Relaxed crystal structures

Rb (Fddd), relaxed in r2SCAN:
{"group": "Fddd", "origin": 2, "cell": {"a": 4.892, "b": 17.829, "c": 17.852}, "sites": [["Rb", "16f", 0.125, 0.2544, 0.125]]}

RbLiPt (P4/nmm), relaxed in r2SCAN:
{"group": "P4/nmm", "origin": 2, "cell": {"a": 4.534, "c": 7.343}, "sites": [["Li", "2a", 0.75, 0.25, 0], ["Rb", "2c", 0.25, 0.25, 0.6614], ["Pt", "2c", 0.25, 0.25, 0.1718]]}
